Orthorhombic YTlBr4 from first principles

The formula and the starting structure were drawn at random, so another structure may well be more stable.

PBEsol: plane-wave DFT (VASP), gave the structure
G0W0@PBE: many-body GW (ABINIT), at the PBEsol geometry
PET-OMAD-S: machine-learned potential, relaxed for itself
MS2: meta-GGA DFT (VASP), at the PBEsol geometry

Computing times, on virtual CPUs of a shared server
Method | k-points | One run
PBEsol (VASP) | 3×3×6 | not given
MS2 (VASP) | 3×3×6 | not given
HSE06@PBE (GPAW) | 2×2×3 | 43 s on 2 CPUs
G0W0@PBE (ABINIT) | 2×2×3 | not given
PET-OMAD-S | n/a | under 1 s on 1 CPU
One run is the wall time to compute the 6-atom cell from scratch, at fixed geometry with those k-points, plus any analysis of its bands, orbitals and charges, which differs between methods.

The G0W0@PBE gap is rough, as its k-mesh is coarse. Spin-orbit coupling is left out of the properties listed below, though the crystal holds Tl. The formation energy's elemental references include the Br2 molecule.

The crystal is orthorhombic (Cmmm). Its primitive cell in fractional coordinates:
a, b, c = 7.308, 7.308, 4.224 Å; α, β, γ = 90°, 90°, 91.42°
Br 0.2336 0.2336 0
Br 0.6793 0.3207 0.5
Br 0.3207 0.6793 0.5
Br 0.7664 0.7664 0
Y 0.5 0.5 0
Tl 0 0 0.5

Y has 6 Br at 2.72 to 2.82 Å; Tl has 6 Br at 3.18 to 3.36 Å.

Property | Method and value
Band gap (eV) | PBEsol gives 2.75, G0W0@PBE gives 4.73, MS2 gives 3.14
Formation energy (eV/atom) | PBEsol gives −1.630, PET-OMAD-S gives −1.618
Volume per atom (Å³) | PBEsol gives 37.59, PET-OMAD-S gives 37.54
Harmonic-mean electron mass (m_e) | PBEsol gives 0.852, MS2 gives 0.863
Harmonic-mean hole mass (m_e) | PBEsol gives 0.58, MS2 gives 0.63
Mean electronic permittivity | PBEsol gives 3.86
Highest TO phonon at Γ (cm⁻¹) | PBEsol gives 193, PET-OMAD-S gives 196

In PBEsol the gap is direct; the valence edge is mainly Br p and Tl s; the conduction edge is mainly Y d.

At 0 K, PBEsol finds a vibration that is very soft or unstable.